Relaxed structures: I41md NbAs(001) on Pn-3m SiC2N4(100)

4 cells of NbAs(001) on 1 of SiC2N4(100), with [100] along [010]; the film is strained by −3.9% and −3.9% in the plane and +4.3% along its normal. The learned potential PET-MAD placed the film on the substrate, for up to three pairs of terminations. DFT then relaxed up to 6 Å on each side of the interface, with the rest of the substrate held and the rest of the film rigid, and the same atoms of each slab alone.

The interface (16 As, 12 C, 24 N, 16 Nb and 6 Si atoms), relaxed in r2SCAN+rVV10:
74
Lattice="6.6394 0 0 0 6.6394 0 0 0 43.2" pbc="T T F"
N 6.245 0.364 6.608
C 5.954 1.145 7.429
N 5.714 2.079 8.309
Si 4.479 2.368 9.275
N 3.153 1.408 9.515
C 2.099 1.256 10.101
N 4.383 3.797 10.141
C 5.116 4.765 10.286
N 5.746 5.757 10.466
N 1.054 1.085 10.653
Si 0.052 0.044 11.537
N 5.674 0.966 12.467
N 0.966 5.674 12.467
C 4.98 1.66 13.162
C 1.66 4.98 13.162
N 4.286 2.354 13.855
N 2.354 4.286 13.855
Si 3.32 3.32 14.821
N 2.354 2.354 15.787
N 4.286 4.286 15.787
C 1.66 1.66 16.481
C 4.98 4.98 16.481
N 0.966 0.966 17.175
N 5.674 5.674 17.175
Si 0 0 18.141
N 5.674 0.966 19.107
N 0.966 5.674 19.107
C 4.98 1.66 19.801
C 1.66 4.98 19.801
N 4.286 2.354 20.495
N 2.354 4.286 20.495
Si 3.208 3.209 21.444
N 2.139 2.175 22.209
N 4.154 4.119 22.529
C 1.36 1.365 22.639
N 0.53 0.572 23.034
C 4.737 4.774 23.329
N 5.331 5.435 24.193
Si 0.325 6.158 24.38
N 1.695 5.088 24.45
C 1.922 3.879 24.976
N 3.022 3.127 25.082
Nb 4.534 2.604 26.386
Nb 4.896 5.878 26.455
Nb 1.535 2.577 26.561
Nb 1.352 5.835 26.617
As 3.143 0.799 27.555
As 6.36 0.979 27.561
As 6.349 4.131 27.552
As 3.156 4.294 27.666
Nb 1.438 0.899 29.561
Nb 4.755 0.895 29.588
Nb 1.424 4.213 29.581
Nb 4.771 4.212 29.616
As 3.088 2.553 30.648
As 6.426 5.884 30.645
As 6.424 2.546 30.656
As 3.088 5.876 30.653
Nb 3.099 0.895 32.652
Nb 6.419 0.895 32.652
Nb 3.099 4.215 32.652
Nb 6.419 4.215 32.652
As 1.439 2.553 33.706
As 4.758 2.553 33.706
As 1.439 5.873 33.706
As 4.758 5.873 33.706
Nb 3.102 2.55 35.703
Nb 6.421 2.55 35.703
Nb 3.102 5.869 35.703
Nb 6.421 5.869 35.703
As 1.438 0.889 36.739
As 4.758 0.889 36.739
As 1.438 4.209 36.739
As 4.758 4.209 36.739

The strained slab of I41md NbAs(001) alone (16 As and 16 Nb atoms), relaxed in r2SCAN+rVV10:
32
Lattice="6.6394 0 0 0 6.6394 0 0 0 23.04" pbc="T T F"
Nb 1.455 2.9 6.432
Nb 4.774 2.9 6.432
Nb 1.455 6.219 6.432
Nb 4.774 6.219 6.432
As 3.115 1.24 7.383
As 6.434 1.24 7.383
As 3.115 4.56 7.383
As 6.434 4.56 7.383
Nb 1.455 1.24 9.373
Nb 4.775 1.24 9.373
Nb 1.455 4.56 9.373
Nb 4.775 4.56 9.373
As 3.115 2.9 10.447
As 6.435 2.9 10.447
As 3.115 6.22 10.447
As 6.435 6.22 10.447
Nb 3.116 1.241 12.439
Nb 6.435 1.241 12.439
Nb 3.116 4.561 12.439
Nb 6.435 4.561 12.439
As 1.456 2.899 13.493
As 4.775 2.899 13.493
As 1.456 6.219 13.493
As 4.775 6.219 13.493
Nb 3.118 2.896 15.49
Nb 6.438 2.896 15.49
Nb 3.118 6.215 15.49
Nb 6.438 6.215 15.49
As 1.455 1.235 16.526
As 4.775 1.235 16.526
As 1.455 4.555 16.526
As 4.775 4.555 16.526
